Relaxed structures from a DFT study of one Ne atom in amorphous Si4O5N2

They can include metastable forms, forms that only their symmetry keeps from distorting, and reference structures, such as a clean host or a free molecule. Many lattices were held, and may come from another functional. Learned potentials proposed many of the starting structures, and made any amorphous part.

A cell of the film with one added Ne (20 N, 1 Ne, 50 O and 40 Si atoms), relaxed in r2SCAN+rVV10:
111
Lattice="11.6314 -0.2561 0.1706 -0.2457 10.8403 -0.216 0.1691 -0.2202 11.2723" pbc="T T T"
Si 8.268 3.307 0.134
O 3.536 6.298 0.122
O 6.779 9.877 0.191
N 11.212 9.063 0.447
N 8.323 8.075 0.64
O 5.251 1.015 0.843
O 1.996 8.148 0.845
O 7.918 4.723 0.883
O 10.819 0.748 0.968
O 5.4 4.909 1.016
N 2.619 1.89 1.252
O 8.945 2.397 1.3
Si 9.829 8.466 1.321
Si 3 7.043 1.467
Si 0.604 8.657 1.498
Si 7.584 9.441 1.569
O 0.093 3.08 1.832
Si 4.087 1.355 1.928
Si 6.733 4.995 1.929
Si 10.364 1.9 1.972
N 10.846 7.414 2.219
N 9.072 9.703 2.349
Si 1.544 2.592 2.435
O 4.264 7.544 2.391
O 2.071 6.252 2.51
O 6.674 6.452 2.626
O 6.436 9.677 2.671
O 4.53 2.61 2.839
N 1.065 9.535 2.854
O 3.762 0.105 2.954
O 6.79 3.884 3.096
O 2.028 3.866 3.328
Si 5.335 6.908 3.436
N 1.403 1.353 3.607
N 10.175 1.366 3.581
Si 2.337 -0.095 3.72
O 6.611 1.358 3.654
Si 5.84 2.76 3.75
O 11.44 5.163 3.678
Si 1.435 5.315 3.655
Si 10.667 6.6 3.703
Si 9.604 -0.238 3.988
Si 6.716 -0.162 4.154
O 4.675 5.609 4.203
O 9.121 6.359 4.181
Si 0.332 9.393 4.427
Si 11.552 1.106 4.63
O 5.9 7.867 4.599
N 10.738 10.312 4.768
N 7.957 10.554 4.777
N 11.517 7.537 4.899
O 5.229 10.312 4.891
N 1.807 10.088 5.143
O 1.712 5.85 5.192
N 5.41 3.199 5.353
Si 5.378 4.938 5.522
O 6.87 5.554 5.531
Si 8.449 5.805 5.561
O 0.126 2.323 5.736
Si 5.284 8.889 5.668
O 9.111 4.365 5.869
Si 0.768 6.959 5.942
O 3.8 8.436 5.984
O 9.095 1.872 6.384
Si 8.198 0.551 6.499
Si 2.507 9.27 6.488
O 6.73 1.191 6.697
Si 5.414 2.122 6.708
O 8.769 6.818 6.787
O 4.619 5.372 6.885
O 1.5 8.06 6.867
O 6.136 9.019 7.015
O 4.235 1.048 7.053
Si 9.069 3.327 7.09
O 11.296 6.087 7.111
Si 11.55 1.999 7.512
N 8.318 10.469 7.696
O 11.15 0.431 7.832
Si 10.044 6.896 7.79
O 2.929 9.97 7.917
N 10.485 3.271 7.99
O 10.307 8.5 7.993
O 1.313 2.67 8.064
N 5.341 3.083 8.084
O 7.88 3.736 8.143
Si 9.933 10.1 8.235
Si 4.508 4.569 8.298
Si 6.859 9.724 8.286
Si 4.247 0.295 8.532
O 2.959 4.624 8.719
Si 6.595 3.534 9.145
O 9.818 5.873 9.069
N 5.895 -0.063 9.197
Si 1.651 3.805 9.186
O 7.397 8.478 9.206
Si 10.49 4.376 9.31
O 0.426 4.814 9.514
N 5.609 4.947 9.578
O 10.153 10.277 9.826
N 3.961 1.222 9.967
Ne 3.938 8.8 10.298
O 9.622 3.581 10.428
O 1.388 0.351 10.488
Si 5.679 1.101 10.524
N 6.982 2.447 10.475
O 1.914 2.99 10.535
Si 2.501 1.515 10.842
Si 7.256 8.163 10.776
Si 11.328 10.356 10.948
Si 5.251 5.707 11.051
O 6.088 7.096 11.065

A cell of the film with one added Ne (20 N, 1 Ne, 50 O and 40 Si atoms), relaxed in r2SCAN+rVV10:
111
Lattice="11.6314 -0.2561 0.1706 -0.2457 10.8403 -0.216 0.1691 -0.2202 11.2723" pbc="T T T"
Si 8.26 3.303 0.118
O 3.532 6.322 0.141
O 6.813 9.886 0.178
N 11.208 9.046 0.438
N 8.325 8.068 0.654
O 5.275 1.022 0.849
O 2.025 8.193 0.849
O 7.907 4.701 0.888
O 10.812 0.724 0.961
O 5.388 4.91 1.009
N 2.629 1.876 1.231
O 8.958 2.389 1.271
Si 9.834 8.455 1.329
Si 3.012 7.08 1.485
Si 0.612 8.665 1.494
Si 7.599 9.451 1.57
O 0.103 3.056 1.811
Si 4.097 1.35 1.921
Si 6.719 4.979 1.924
Si 10.368 1.886 1.957
N 10.863 7.412 2.219
Si 1.557 2.581 2.417
O 4.287 7.568 2.401
N 9.083 9.688 2.367
O 2.071 6.301 2.531
O 6.685 6.443 2.598
O 6.443 9.727 2.654
O 4.511 2.608 2.844
N 1.058 9.553 2.85
O 3.779 0.096 2.944
O 6.763 3.889 3.11
O 2.036 3.883 3.27
Si 5.371 6.923 3.428
N 1.432 1.36 3.62
N 10.189 1.356 3.568
Si 1.429 5.316 3.634
Si 2.359 -0.104 3.718
O 6.588 1.378 3.691
O 11.433 5.161 3.66
Si 10.671 6.604 3.703
Si 5.809 2.772 3.771
Si 9.62 -0.241 4.001
Si 6.721 -0.147 4.161
O 4.683 5.649 4.214
O 9.119 6.394 4.177
Si 0.357 9.389 4.435
O 6.037 7.881 4.546
Si 11.565 1.116 4.622
N -0.093 7.787 4.728
N 10.765 10.319 4.783
O 5.252 10.289 4.91
N 8.211 -0.258 4.998
N 1.867 10.04 5.135
O 1.691 5.799 5.19
N 5.371 3.218 5.371
Si 5.359 4.962 5.538
O 6.851 5.582 5.558
Si 8.43 5.848 5.553
Si 5.342 8.836 5.631
O 0.088 2.37 5.707
O 9.073 4.398 5.84
O 3.856 8.286 5.785
Si 0.778 6.933 5.937
O 9.045 1.923 6.4
Si 2.632 9.145 6.41
Si 8.171 0.584 6.504
O 6.695 1.207 6.704
Si 5.37 2.13 6.728
O 8.769 6.856 6.779
O 1.58 7.999 6.845
O 4.595 5.391 6.899
O 6.118 8.959 7.025
O 4.217 1.029 7.085
Si 9.008 3.388 7.082
O 11.294 6.117 7.123
Si 11.472 2.107 7.478
N 8.288 10.463 7.675
O 10.99 0.574 7.83
Si 10.045 6.949 7.781
O 3.252 9.718 7.834
Ne 1.653 0.354 7.893
O 10.326 8.559 7.941
O 1.244 2.792 8.004
N 10.435 3.381 7.962
N 5.288 3.092 8.104
O 7.819 3.787 8.131
Si 9.903 10.147 8.216
Si 4.473 4.592 8.312
Si 6.872 9.676 8.276
Si 4.325 0.197 8.523
O 2.928 4.675 8.741
O 9.815 5.951 9.083
N 5.944 -0.103 9.213
Si 6.555 3.546 9.151
Si 1.621 3.838 9.185
O 7.44 8.449 9.203
Si 10.463 4.44 9.312
O 0.394 4.828 9.565
N 5.585 4.964 9.585
O 10.161 10.275 9.806
N 3.971 1.122 9.958
O 9.585 3.616 10.401
O 1.391 0.317 10.497
Si 5.695 1.07 10.522
N 6.97 2.444 10.46
O 1.931 2.943 10.473
Si 2.516 1.476 10.819
Si 7.272 8.159 10.778
Si 11.323 10.336 10.94
Si 5.241 5.726 11.057
O 6.078 7.118 11.064

A cell of the film with one added Ne (20 N, 1 Ne, 50 O and 40 Si atoms), relaxed in r2SCAN+rVV10:
111
Lattice="11.6314 -0.2561 0.1706 -0.2457 10.8403 -0.216 0.1691 -0.2202 11.2723" pbc="T T T"
Si 8.253 3.282 0.145
O 3.523 6.296 0.121
O 6.781 9.855 0.204
N 11.211 9.052 0.455
N 8.322 8.049 0.651
O 2.017 8.179 0.848
O 5.244 0.993 0.867
O 7.897 4.704 0.878
O 10.793 0.728 0.979
O 5.38 4.898 1.026
N 2.611 1.86 1.271
O 8.929 2.382 1.32
Si 9.83 8.448 1.328
Si 2.997 7.049 1.467
Si 0.61 8.655 1.505
Si 7.583 9.414 1.582
O 0.081 3.055 1.84
Si 6.719 4.973 1.932
Si 4.08 1.332 1.952
Si 10.348 1.881 1.986
N 10.853 7.4 2.222
Si 1.534 2.576 2.442
O 4.261 7.518 2.404
N 9.07 9.68 2.36
O 2.045 6.27 2.5
O 6.669 6.427 2.637
O 6.434 9.641 2.685
O 4.523 2.584 2.869
N 1.053 9.531 2.869
O 3.754 0.085 2.98
O 6.787 3.855 3.092
O 2.029 3.873 3.292
Si 5.329 6.878 3.448
N 10.166 1.347 3.595
N 1.398 1.352 3.634
Si 1.429 5.314 3.64
Si 2.327 -0.104 3.742
O 6.614 1.324 3.651
O 11.433 5.146 3.677
Si 10.663 6.585 3.705
Si 5.85 2.729 3.76
Si 9.599 -0.259 4
Si 6.713 -0.193 4.162
O 4.676 5.573 4.212
O 9.119 6.337 4.185
Si 0.322 9.377 4.441
Si 11.54 1.091 4.649
O 5.888 7.839 4.613
N 10.73 10.296 4.783
N 7.952 10.527 4.789
N 11.507 7.521 4.906
O 5.226 10.288 4.902
O 1.708 5.842 5.18
N 1.795 10.072 5.162
N 5.45 3.167 5.369
Si 5.388 4.908 5.531
O 6.872 5.539 5.534
Si 8.451 5.783 5.566
Si 5.274 8.863 5.679
O 0.104 2.299 5.764
Ne 2.684 3.251 5.888
O 9.105 4.34 5.879
Si 0.76 6.939 5.944
O 3.787 8.416 5.991
O 9.078 1.847 6.4
Si 8.191 0.518 6.514
Si 2.496 9.248 6.504
O 6.721 1.146 6.727
Si 5.414 2.087 6.725
O 8.77 6.795 6.793
O 4.623 5.341 6.891
O 1.49 8.036 6.875
O 6.122 8.988 7.029
O 4.233 1.01 7.072
Si 9.053 3.304 7.103
O 11.294 6.058 7.115
Si 11.525 1.966 7.539
N 8.307 10.433 7.708
O 11.13 0.396 7.843
Si 10.043 6.866 7.8
O 2.92 9.934 7.941
N 10.467 3.245 8.006
O 10.305 8.469 8.011
O 1.276 2.619 8.121
N 5.325 3.051 8.099
O 7.861 3.713 8.154
Si 4.493 4.539 8.303
Si 6.849 9.688 8.3
Si 9.919 10.065 8.251
Si 4.238 0.258 8.553
O 2.937 4.594 8.703
O 9.813 5.845 9.078
N 5.88 -0.111 9.225
Si 6.578 3.506 9.159
Si 1.64 3.778 9.209
O 7.399 8.447 9.218
Si 10.478 4.347 9.326
O 0.413 4.784 9.537
N 5.589 4.92 9.588
O 10.137 10.252 9.84
N 3.954 1.189 9.986
O 9.61 3.551 10.442
O 1.367 0.354 10.498
Si 5.669 1.067 10.544
N 6.968 2.417 10.487
O 1.942 2.988 10.564
Si 7.253 8.139 10.788
Si 2.498 1.498 10.859
Si 11.314 10.344 10.958
Si 5.236 5.692 11.056
O 6.074 7.082 11.07

A cell of the film with one added Ne (20 N, 1 Ne, 50 O and 40 Si atoms), relaxed in r2SCAN+rVV10:
111
Lattice="11.6007 0.2662 -0.1371 0.2662 11.3805 0.1104 -0.1371 0.1104 11.2703" pbc="T T T"
O 8.339 3.071 0.314
N 5.75 4.033 0.46
O 10.586 6.413 0.517
Si 4.747 7.853 0.471
Si 4.127 3.384 0.61
O 5.859 6.688 0.6
O 3.052 4.59 0.671
Si 2.242 5.984 0.846
O 3.304 7.201 0.802
O 10.11 9.193 1.018
Si 4.368 10.636 1.109
Si 7.144 3.498 1.338
O 4.815 9.127 1.456
O 5.229 0.183 1.646
N 0.144 0.655 1.579
O 2.948 11.089 1.728
N 9.032 11.581 1.657
O 4.068 2.558 1.996
Si 11.102 5.981 1.971
Si 10.224 0.917 2.195
O 10.74 4.399 2.193
Si 9.41 10.023 2.229
N 6.679 2.22 2.341
N 1.234 5.933 2.292
O 8.03 4.454 2.36
Si 1.492 0.108 2.591
Si 5.163 1.505 2.57
Si 7.892 1.13 2.808
N 9.396 2.13 3.02
Si 9.416 3.852 2.996
O 10.174 6.834 2.976
O 10.658 10.774 3.219
N 8.709 9.095 3.449
O 1.835 1.269 3.642
O 1.467 10.126 3.587
O 2.157 3.853 3.788
Si 1.766 5.417 3.878
O 4.614 1.087 4.015
O 6.245 8.657 4.018
N 7.516 11.496 4.006
Si 9.706 7.881 4.096
Si 7.336 9.913 4.312
Si 11.735 10.122 4.33
O 9.655 4.422 4.497
O 3.046 6.227 4.486
Si 1.885 2.519 4.672
N 11.225 8.552 4.747
N 0.464 5.58 5.051
Si 11.07 4.467 5.28
O 8.928 7.157 5.302
N 0.377 2.724 5.429
O 11.631 11.194 5.516
Si 4.241 1.007 5.554
Si 5.874 8.442 5.602
O 4.295 8.208 5.753
N 3.116 2.288 5.88
Si 3.315 6.954 5.932
Si 0.359 7.081 5.941
Ne 7.871 2.744 6.018
N 6.753 9.846 6.012
O 3.613 11.066 6.054
O 6.593 7.223 6.439
O 1.861 7.553 6.357
O 5.548 0.959 6.52
Si 8.181 7.186 6.756
N 10.751 4.304 6.964
O 3.953 5.952 7.036
Si 0.061 2.598 7.139
Si 11.66 11.247 7.129
N 11.031 7.169 7.237
Si 6.726 11.078 7.163
O 11.057 1.406 7.451
Si 2.916 2.524 7.575
O 8.743 8.463 7.623
Si 3.102 10.94 7.595
N 8.628 5.837 7.685
O 10.747 10.057 7.707
O 1.546 10.586 7.711
O 8.222 11.558 7.677
O 6.246 4.62 7.849
Si 10.333 5.663 7.837
O 1.4 2.949 7.969
Si 4.692 5.016 8.134
Si 10.315 8.539 8.072
O 3.893 3.632 8.172
O 3.907 9.736 8.284
N 3.144 1.022 8.368
Si 7.654 4.844 8.643
N 6.323 10.642 8.856
O 8.53 3.513 9.008
Si 7.889 11.231 9.266
O 10.765 5.574 9.39
Si 4.891 10.013 9.546
O 4.671 5.67 9.638
N 10.664 8.307 9.761
O 7.748 1.222 9.983
O 8.822 10.162 10.032
Si 2.954 1.062 10.083
O 7.265 5.567 10.066
Si 8.731 2.471 10.247
O 4.959 8.564 10.27
Si 11.178 6.782 10.383
O 1.352 1.04 10.477
O 10.297 2.01 10.479
O 11.321 10.865 10.622
O 3.569 2.436 10.71
Si 10.209 9.678 10.705
N 4.084 11.037 10.703
Si 5.823 5.579 10.805
O 1.16 6.375 10.83
Si -0.101 0.724 11.095

A cell of the film with one added Ne (20 N, 1 Ne, 50 O and 40 Si atoms), relaxed in r2SCAN+rVV10:
111
Lattice="11.6007 0.2662 -0.1371 0.2662 11.3805 0.1104 -0.1371 0.1104 11.2703" pbc="T T T"
O 8.341 3.08 0.311
N 5.747 4.035 0.457
O 10.581 6.411 0.517
Si 4.743 7.853 0.47
Si 4.125 3.386 0.607
O 5.857 6.69 0.6
O 3.048 4.59 0.669
Si 2.239 5.984 0.846
O 3.301 7.2 0.801
O 10.108 9.191 1.019
Si 4.362 10.635 1.11
Si 7.143 3.499 1.333
O 4.811 9.126 1.457
N 0.142 0.658 1.581
O 5.221 0.178 1.654
O 2.941 11.086 1.727
N 9.031 11.579 1.654
O 4.065 2.56 1.993
Si 11.098 5.981 1.972
Si 10.221 0.917 2.195
O 10.736 4.4 2.197
Si 9.409 10.022 2.229
N 6.677 2.214 2.325
N 1.23 5.933 2.291
O 8.024 4.453 2.363
Si 1.49 0.11 2.593
Si 5.162 1.508 2.567
Si 7.889 1.129 2.802
N 9.392 2.129 3.018
Si 9.411 3.851 2.998
O 10.17 6.834 2.977
O 10.656 10.774 3.217
N 8.706 9.096 3.45
O 1.837 1.27 3.643
O 1.464 10.129 3.592
O 2.156 3.855 3.789
Si 1.763 5.418 3.878
O 4.622 1.106 4.02
O 6.243 8.661 4.021
N 7.516 11.499 4.006
Si 9.703 7.882 4.096
Si 7.334 9.917 4.313
Si 11.731 10.123 4.331
O 9.65 4.416 4.501
O 3.043 6.23 4.485
Si 1.885 2.521 4.673
N 11.222 8.553 4.747
N 0.461 5.58 5.051
Ne 7.063 3.254 5.325
Si 11.067 4.466 5.281
O 8.926 7.156 5.302
N 0.376 2.724 5.431
O 11.62 11.196 5.516
Si 4.245 1.017 5.557
Si 5.871 8.447 5.605
O 4.293 8.21 5.755
N 3.116 2.293 5.883
Si 3.312 6.956 5.931
Si 0.357 7.081 5.942
N 6.751 9.851 6.014
O 3.62 11.072 6.053
O 6.591 7.227 6.44
O 1.858 7.554 6.357
O 5.551 0.967 6.525
Si 8.179 7.188 6.756
N 10.748 4.304 6.965
O 3.949 5.953 7.035
Si 0.061 2.599 7.14
Si 11.66 11.248 7.128
N 11.03 7.169 7.238
Si 6.727 11.083 7.166
O 11.06 1.406 7.454
Si 2.915 2.528 7.577
O 8.742 8.465 7.621
Si 3.104 10.943 7.592
N 8.626 5.84 7.686
O 10.749 10.058 7.711
O 1.548 10.585 7.701
O 8.223 11.562 7.68
Si 10.33 5.664 7.837
O 6.244 4.625 7.85
O 1.399 2.955 7.971
Si 4.689 5.02 8.134
Si 10.314 8.54 8.072
O 3.894 3.634 8.175
O 3.909 9.74 8.283
N 3.14 1.024 8.368
Si 7.651 4.846 8.643
N 6.323 10.645 8.857
O 8.527 3.513 9.005
Si 7.888 11.234 9.269
O 10.762 5.574 9.391
Si 4.891 10.015 9.547
O 4.669 5.675 9.637
N 10.66 8.307 9.762
O 7.746 1.225 9.988
O 8.821 10.165 10.034
Si 2.951 1.063 10.083
O 7.264 5.569 10.066
Si 8.731 2.474 10.247
O 4.956 8.566 10.269
Si 11.174 6.782 10.384
O 1.35 1.041 10.478
O 10.296 2.011 10.479
O 11.32 10.865 10.624
O 3.567 2.438 10.708
Si 10.207 9.678 10.706
N 4.082 11.038 10.704
Si 5.821 5.582 10.804
O 1.156 6.376 10.83
Si -0.102 0.725 11.096

A cell of the film with one added Ne (20 N, 1 Ne, 50 O and 40 Si atoms), relaxed in r2SCAN+rVV10:
111
Lattice="11.6007 0.2662 -0.1371 0.2662 11.3805 0.1104 -0.1371 0.1104 11.2703" pbc="T T T"
O 8.342 3.092 0.304
N 5.75 4.048 0.449
O 10.584 6.424 0.51
Si 4.747 7.867 0.462
Si 4.127 3.401 0.599
O 5.859 6.703 0.59
O 3.051 4.605 0.661
Si 2.242 5.999 0.838
O 3.305 7.215 0.793
O 10.109 9.206 1.01
Si 4.367 10.65 1.101
Si 7.145 3.514 1.326
O 4.815 9.141 1.448
O 5.226 0.196 1.641
N 0.145 0.67 1.571
N 9.033 11.593 1.647
O 2.946 11.101 1.719
O 4.068 2.575 1.986
Si 11.101 5.995 1.965
Si 10.224 0.93 2.186
O 10.739 4.415 2.194
Si 9.411 10.036 2.221
N 6.68 2.231 2.323
N 1.233 5.946 2.283
O 8.027 4.468 2.354
Si 1.492 0.122 2.583
Si 5.164 1.521 2.559
Si 7.892 1.144 2.795
N 9.395 2.143 3.009
Si 9.413 3.865 2.991
O 10.172 6.849 2.969
O 10.658 10.788 3.209
N 8.708 9.11 3.442
O 1.835 1.283 3.634
O 1.467 10.141 3.581
O 2.159 3.867 3.782
Si 1.765 5.431 3.87
O 4.618 1.112 4.007
O 6.245 8.675 4.012
N 7.518 11.512 3.997
Si 9.705 7.897 4.088
Si 7.336 9.931 4.305
Si 11.734 10.137 4.322
O 9.646 4.427 4.496
O 3.045 6.243 4.476
Si 1.885 2.533 4.665
Ne 5.575 4.203 4.736
N 11.225 8.567 4.739
N 0.461 5.593 5.042
Si 11.066 4.479 5.273
O 8.928 7.17 5.294
N 0.376 2.738 5.422
Si 4.247 1.029 5.546
O 11.625 11.21 5.507
Si 5.873 8.462 5.597
O 4.295 8.223 5.746
N 3.114 2.302 5.874
Si 3.315 6.969 5.922
Si 0.359 7.095 5.933
N 6.753 9.866 6.005
O 3.627 11.082 6.046
O 1.861 7.565 6.348
O 6.594 7.241 6.431
O 5.558 0.986 6.51
Si 8.182 7.202 6.748
N 10.751 4.318 6.958
O 3.954 5.965 7.024
Si 0.063 2.613 7.132
Si 11.663 11.261 7.12
N 11.033 7.184 7.229
Si 6.729 11.101 7.155
O 11.062 1.42 7.445
Si 2.917 2.539 7.567
O 8.745 8.48 7.612
Si 3.107 10.955 7.584
N 8.629 5.854 7.678
O 10.752 10.072 7.702
O 1.551 10.6 7.693
O 8.226 11.577 7.671
O 6.249 4.636 7.837
Si 10.334 5.679 7.83
O 1.402 2.968 7.962
Si 4.695 5.031 8.122
Si 10.317 8.554 8.063
O 3.898 3.646 8.162
O 3.91 9.752 8.277
N 3.144 1.037 8.359
Si 7.655 4.859 8.633
N 6.324 10.662 8.847
O 8.531 3.528 8.997
Si 7.89 11.249 9.259
O 10.766 5.589 9.383
Si 4.894 10.03 9.538
O 4.673 5.686 9.625
N 10.662 8.32 9.754
O 7.749 1.239 9.979
O 8.821 10.178 10.025
Si 2.954 1.076 10.074
O 7.266 5.582 10.056
Si 8.733 2.487 10.239
O 4.962 8.581 10.261
Si 11.177 6.796 10.376
O 1.352 1.053 10.468
O 10.299 2.025 10.471
O 11.321 10.879 10.614
O 3.569 2.452 10.7
Si 10.208 9.692 10.697
N 4.085 11.052 10.695
Si 5.824 5.595 10.794
O 1.159 6.392 10.823
Si -0.1 0.738 11.087

A cell of the film with one added Ne (20 N, 1 Ne, 50 O and 40 Si atoms), relaxed in r2SCAN+rVV10:
111
Lattice="11.6007 0.2662 -0.1371 0.2662 11.3805 0.1104 -0.1371 0.1104 11.2703" pbc="T T T"
O 8.336 3.107 0.309
N 5.739 4.056 0.453
O 10.56 6.443 0.518
Si 4.699 7.869 0.458
Si 4.121 3.4 0.603
O 5.816 6.708 0.597
O 3.038 4.597 0.677
Ne 7.346 9.114 0.73
Si 2.215 5.984 0.837
O 3.261 7.209 0.769
O 10.141 9.233 1.017
Si 4.343 10.656 1.102
Si 7.134 3.522 1.329
N 8.771 0.227 1.541
O 4.73 9.134 1.456
N 0.138 0.696 1.574
O 5.223 0.174 1.65
O 2.932 11.143 1.711
O 4.063 2.56 1.98
Si 11.082 6.008 1.97
Si 10.221 0.954 2.192
O 10.719 4.428 2.195
Si 9.428 10.054 2.228
N 6.671 2.231 2.316
N 1.214 5.951 2.286
O 8.008 4.476 2.364
Si 1.482 0.144 2.584
Si 5.161 1.51 2.558
Si 7.889 1.154 2.797
N 9.385 2.159 3.018
Si 9.397 3.88 2.999
O 10.162 6.863 2.979
O 10.663 10.812 3.22
N 8.718 9.132 3.449
O 1.825 1.297 3.642
O 1.468 10.155 3.576
O 2.149 3.881 3.785
Si 1.751 5.443 3.872
O 4.612 1.113 4.009
O 6.25 8.688 4.009
N 7.512 11.527 4
Si 9.706 7.916 4.098
Si 7.34 9.944 4.307
Si 11.74 10.151 4.326
O 9.636 4.444 4.503
O 3.031 6.258 4.475
Si 1.877 2.547 4.67
N 11.228 8.581 4.744
N 0.452 5.605 5.049
Si 11.057 4.491 5.279
O 8.923 7.194 5.302
N 0.367 2.751 5.427
Si 4.237 1.035 5.547
O 11.636 11.222 5.514
Si 5.869 8.475 5.592
O 4.29 8.235 5.735
N 3.11 2.314 5.874
Si 3.309 6.982 5.921
Si 0.355 7.106 5.942
N 6.75 9.876 6.006
O 3.609 11.093 6.045
O 6.585 7.256 6.432
O 1.857 7.577 6.357
O 5.543 0.988 6.518
Si 8.172 7.218 6.754
N 10.741 4.327 6.964
O 3.948 5.979 7.022
Si 0.054 2.623 7.136
Si 11.662 11.27 7.127
N 11.024 7.192 7.236
Si 6.723 11.108 7.161
O 11.059 1.428 7.451
Si 2.91 2.55 7.567
O 8.737 8.489 7.628
Si 3.102 10.965 7.587
N 8.613 5.865 7.676
O 10.748 10.079 7.699
O 1.547 10.605 7.709
O 8.218 11.593 7.671
O 6.236 4.648 7.84
Si 10.316 5.688 7.832
O 1.395 2.978 7.963
Si 4.682 5.043 8.123
Si 10.311 8.564 8.071
O 3.887 3.658 8.16
O 3.916 9.765 8.272
N 3.138 1.047 8.359
Si 7.64 4.875 8.638
N 6.329 10.665 8.858
O 8.517 3.544 9.003
Si 7.894 11.264 9.261
O 10.725 5.597 9.39
Si 4.89 10.04 9.542
O 4.654 5.693 9.628
N 10.667 8.333 9.76
O 7.737 1.255 9.983
O 8.852 10.211 10.016
Si 2.95 1.09 10.073
O 7.246 5.6 10.06
Si 8.723 2.502 10.243
O 4.941 8.591 10.267
Si 11.154 6.799 10.382
O 1.349 1.084 10.47
O 10.289 2.036 10.47
O 11.344 10.895 10.613
O 3.573 2.464 10.692
Si 10.229 9.713 10.7
N 4.077 11.063 10.696
Si 5.803 5.604 10.799
O 1.131 6.354 10.82
Si -0.101 0.761 11.089

A cell of the film with one added Ne (20 N, 1 Ne, 50 O and 40 Si atoms), relaxed in r2SCAN+rVV10:
111
Lattice="11.6007 0.2662 -0.1371 0.2662 11.3805 0.1104 -0.1371 0.1104 11.2703" pbc="T T T"
O 8.33 3.043 0.314
N 5.748 4.019 0.484
O 10.589 6.394 0.534
Si 4.748 7.843 0.489
Si 4.127 3.375 0.646
O 5.856 6.675 0.623
O 3.062 4.585 0.719
O 3.299 7.198 0.812
Si 2.245 5.975 0.872
O 10.131 9.175 1.041
Si 4.38 10.626 1.132
Si 7.149 3.479 1.347
O 4.819 9.114 1.477
N 0.153 0.632 1.597
O 5.24 0.165 1.681
O 2.958 11.079 1.747
N 9.041 11.56 1.678
O 4.075 2.542 2.027
Si 11.104 5.968 1.991
Si 10.234 0.897 2.214
O 10.75 4.386 2.217
Si 9.423 10.004 2.249
N 1.234 5.927 2.315
N 6.688 2.204 2.357
O 8.041 4.438 2.361
Si 1.5 0.088 2.609
Si 5.174 1.491 2.599
Si 7.902 1.115 2.824
N 9.405 2.115 3.031
Si 9.422 3.836 3.008
O 10.168 6.816 2.993
O 10.667 10.759 3.243
N 8.712 9.082 3.466
O 1.476 10.1 3.598
O 1.836 1.249 3.664
O 2.153 3.838 3.808
Si 1.764 5.403 3.899
O 4.624 1.082 4.046
O 6.25 8.653 4.035
N 7.528 11.489 4.031
Si 9.702 7.865 4.113
Si 7.342 9.906 4.332
Si 11.747 10.098 4.346
O 9.645 4.4 4.514
O 3.042 6.217 4.51
Si 1.881 2.503 4.691
N 11.223 8.533 4.762
N 0.461 5.562 5.072
Si 11.063 4.448 5.296
O 8.924 7.141 5.32
N 0.368 2.704 5.443
O 11.662 11.165 5.537
Si 4.245 1.004 5.584
Si 5.872 8.441 5.617
O 4.29 8.217 5.754
N 3.11 2.28 5.904
Si 3.309 6.965 5.945
Si 0.354 7.064 5.958
N 6.754 9.84 6.031
O 3.617 11.062 6.085
O 1.852 7.555 6.368
O 5.558 0.956 6.545
O 6.588 7.22 6.455
Si 8.175 7.171 6.774
N 10.735 4.281 6.978
Si 0.037 2.569 7.149
O 3.955 5.989 7.063
Si 11.665 11.226 7.149
Si 6.735 11.072 7.184
N 11.029 7.143 7.254
O 11.025 1.38 7.455
Si 2.894 2.524 7.595
O 8.748 8.441 7.644
Si 3.109 10.943 7.627
N 8.617 5.818 7.703
O 10.758 10.028 7.719
O 8.24 11.531 7.691
O 1.552 10.597 7.755
O 6.223 4.625 7.863
Si 10.323 5.64 7.853
O 1.369 2.907 7.993
Si 10.322 8.514 8.092
O 3.822 3.681 8.177
Si 4.671 5.033 8.154
O 3.918 9.739 8.311
N 3.16 1.028 8.394
Si 7.637 4.825 8.657
N 6.341 10.633 8.878
O 8.504 3.483 9.015
Ne 5.767 2.239 9.162
Si 7.927 11.177 9.279
O 10.757 5.551 9.406
Si 4.908 10.008 9.57
O 4.663 5.665 9.666
N 10.693 8.285 9.779
O 7.893 1.133 10.022
O 8.808 10.06 10.039
Si 2.962 1.054 10.108
O 7.258 5.544 10.085
Si 8.768 2.456 10.26
O 4.969 8.558 10.29
Si 11.186 6.754 10.399
O 1.362 1.002 10.494
O 10.348 2.058 10.505
O 11.28 10.877 10.624
O 3.547 2.436 10.747
Si 10.214 9.649 10.722
N 4.108 11.038 10.727
Si 5.819 5.565 10.829
O 1.166 6.337 10.849
Si -0.095 0.72 11.112
